Relaxed point defects in Ta2Al2KRbO6F6 (Imm2)

Each is one defect in a periodic cell, named by the atoms that it adds and removes. Nearby atoms may have rearranged, and its site needn't be the most stable one. Unless it was free, the lattice is the bulk crystal's, which may come from another functional.

One interstitial He atom (Al2F6HeKO6RbTa2), relaxed in r2SCAN with the lattice free:
19
Lattice="7.006 0 0 -3.503 -3.6137 -5.1674 3.503 3.6406 -5.1863" pbc="T T T"
F 3.503 -0.037 -8.174
Al 1.737 -0.024 -7.724
Al 5.269 -0.024 -7.724
F 0 -0.028 -7.089
F 2.126 -1.351 -6.483
F 4.88 -1.351 -6.483
F 2.098 1.256 -6.446
F 4.908 1.256 -6.446
He 0 -1.345 -5.013
Ta 3.503 -1.927 -4.865
Ta 3.503 1.856 -4.897
O 3.503 -0.032 -4.551
O 4.92 2.261 -3.786
O 9.092 2.261 -3.786
O -2.107 -2.336 -3.746
O 2.107 -2.336 -3.746
K 7.006 0.445 -3.283
Rb 3.503 -0.209 -0.972
O 0 -0.052 -0.669
